Relaxed structures from a DFT study of anatase TiO2 with 1 Zn for Ti and 2 F for O in 8 formula units; lowest arrangement found, stress-free

They can include metastable forms, forms that only their symmetry keeps from distorting, and reference structures, such as a clean host or a free molecule. Many lattices were held, and may come from another functional. Learned potentials proposed many of the starting structures, and made any amorphous part.

A crystal, started in the anatase structure (Ti7ZnO14F2), loosely relaxed in PBEsol with the lattice free:
{"group": "Cm", "cell": {"a": 7.514, "b": 7.536, "c": 9.954, "beta": 90.13}, "sites": [["F", "2a", 0.0129, 0.5, 0.2418], ["F", "2a", 0.4993, 0.5, 0.777], ["O", "2a", 0.0005, 0.5, 0.7115], ["O", "2a", 0.2057, 0, 0.5706], ["O", "2a", 0.2267, 0.5, 0.9601], ["O", "2a", 0.2726, 0, 0.9592], ["O", "2a", 0.2908, 0.5, 0.5699], ["O", "2a", 0.4928, 0.5, 0.2818], ["O", "4b", 0.0009, 0.2598, 0.4308], ["O", "4b", 0.25, 0.2496, 0.7997], ["O", "4b", 0.2507, 0.2419, 0.2003], ["O", "4b", 0.4996, 0.2703, 0.0397], ["Ti", "2a", 0.2389, 0.5, 0.763], ["Ti", "2a", 0.2621, 0, 0.7585], ["Ti", "2a", 0.4985, 0.5, 0.4792], ["Ti", "4b", 0.2496, 0.2483, 0.9994], ["Ti", "4b", 0.4989, 0.2582, 0.2419], ["Zn", "2a", 0.0125, 0.5, 0.5086]]}

A crystal, started in the anatase structure (Ti7ZnO14F2), loosely relaxed in PBEsol with the lattice free:
{"group": "Cm", "cell": {"a": 7.544, "b": 7.636, "c": 9.617, "beta": 90.24}, "sites": [["F", "2a", 0.0062, 0.5, 0.2312], ["F", "2a", 0.2515, 0, 0.9601], ["O", "2a", 0.0005, 0, 0.2194], ["O", "2a", 0.0017, 0.5, 0.7791], ["O", "2a", 0.0112, 0, 0.796], ["O", "2a", 0.2555, 0, 0.5396], ["O", "2a", 0.2602, 0.5, 0.5388], ["O", "2a", 0.2617, 0.5, 0.9507], ["O", "4b", 0.0047, 0.2452, 0.0543], ["O", "4b", 0.006, 0.2511, 0.4595], ["O", "4b", 0.2549, 0.2481, 0.2924], ["O", "4b", 0.2551, 0.2519, 0.7039], ["Ti", "2a", 0.2558, 0.5, 0.7459], ["Ti", "2a", 0.2638, 0, 0.7341], ["Ti", "2a", 0.4905, 0.5, 0.9979], ["Ti", "4b", 0.0052, 0.2373, 0.2487], ["Ti", "4b", 0.2547, 0.2539, 0.4988], ["Zn", "2a", 0.0135, 0.5, 0.9956]]}

A crystal, started in the anatase structure (Ti7ZnO14F2), loosely relaxed in PBEsol with the lattice free:
{"group": "Cm", "cell": {"a": 7.544, "b": 7.611, "c": 9.756, "beta": 90.22}, "sites": [["F", "2a", 0.2477, 0, 0.4513], ["F", "2a", 0.4879, 0.5, 0.7477], ["O", "2a", 0.0003, 0, 0.29], ["O", "2a", 0.2406, 0, 0.0373], ["O", "2a", 0.2451, 0.5, 0.4418], ["O", "2a", 0.2515, 0.5, 0.0365], ["O", "2a", 0.4893, 0, 0.2743], ["O", "2a", 0.4945, 0, 0.716], ["O", "4b", 0.2432, 0.2518, 0.199], ["O", "4b", 0.2437, 0.2482, 0.7934], ["O", "4b", 0.4949, 0.2434, 0.9573], ["O", "4b", 0.4962, 0.276, 0.5586], ["Ti", "2a", 0.2344, 0.5, 0.2416], ["Ti", "2a", 0.2507, 0, 0.2289], ["Ti", "2a", 0.48, 0.5, 0.4816], ["Ti", "4b", 0.2454, 0.2542, 0.996], ["Ti", "4b", 0.4941, 0.2374, 0.7509], ["Zn", "2a", 0.0041, 0.5, 0.5027]]}

A crystal, started in the anatase structure (2 F, 14 O, 7 Ti and 1 Zn atoms), loosely relaxed in PBEsol with the lattice free:
24
Lattice="3.7917 3.7929 -0.0021 3.7923 -3.7934 -0.0266 0.0357 -0.0306 -9.6473" pbc="T T T"
F 3.871 -1.97 -9.285
O 3.791 1.919 -9.183
O 7.569 0.01 -7.692
O 3.798 -0.063 -7.585
Ti 3.795 1.934 -7.243
Ti 3.798 -1.821 -7.141
O 1.919 1.854 -6.797
O 5.678 1.866 -6.819
O 3.807 -1.881 -5.247
O 3.807 1.912 -5.219
Ti 5.722 -1.891 -4.857
Ti 5.667 1.847 -4.847
O 5.729 -0.013 -4.471
O 1.936 -0.012 -4.441
O 5.673 -1.901 -2.886
O 5.686 1.86 -2.879
Ti 1.996 -0.022 -2.548
Ti 5.747 -0.019 -2.449
O 3.757 -0.021 -2.106
O 3.83 3.749 -1.999
O 5.739 0.021 -0.508
F 1.854 -0.02 -0.403
Ti 7.472 -0.107 -0.036
Zn 3.868 0.08 -0.02

A crystal, started in the anatase structure (Ti7ZnO14F2), relaxed in PBEsol with the lattice free:
{"group": "P-42m", "cell": {"a": 5.372, "c": 9.574}, "sites": [["F", "2g", 0, 0, 0.2663], ["O", "2h", 0.5, 0.5, 0.2829], ["O", "4m", 0, 0.5, 0.2074], ["O", "4n", 0.2509, 0.2509, 0.0395], ["O", "4n", 0.255, 0.255, 0.4453], ["Ti", "1b", 0.5, 0.5, 0.5], ["Ti", "2e", 0, 0.5, 0], ["Ti", "4n", 0.2623, 0.2623, 0.248], ["Zn", "1c", 0, 0, 0.5]]}

A crystal, started in the anatase structure (Ti7ZnO14F2), relaxed in r2SCAN+rVV10 with the lattice free:
{"group": "P-42m", "cell": {"a": 5.377, "c": 9.542}, "sites": [["F", "2g", 0, 0, 0.2663], ["O", "2h", 0.5, 0.5, 0.2825], ["O", "4m", 0, 0.5, 0.2082], ["O", "4n", 0.2509, 0.2509, 0.0392], ["O", "4n", 0.255, 0.255, 0.4462], ["Ti", "1b", 0.5, 0.5, 0.5], ["Ti", "2e", 0, 0.5, 0], ["Ti", "4n", 0.2621, 0.2621, 0.2486], ["Zn", "1c", 0, 0, 0.5]]}

A crystal, started in the anatase structure (Ti7ZnO14F2), relaxed in LDA with the lattice free:
{"group": "P-42m", "cell": {"a": 5.327, "c": 9.473}, "sites": [["F", "2g", 0, 0, 0.266], ["O", "2h", 0.5, 0.5, 0.2835], ["O", "4m", 0, 0.5, 0.2081], ["O", "4n", 0.2508, 0.2508, 0.0393], ["O", "4n", 0.254, 0.254, 0.4466], ["Ti", "1b", 0.5, 0.5, 0.5], ["Ti", "2e", 0, 0.5, 0], ["Ti", "4n", 0.2616, 0.2616, 0.2486], ["Zn", "1c", 0, 0, 0.5]]}
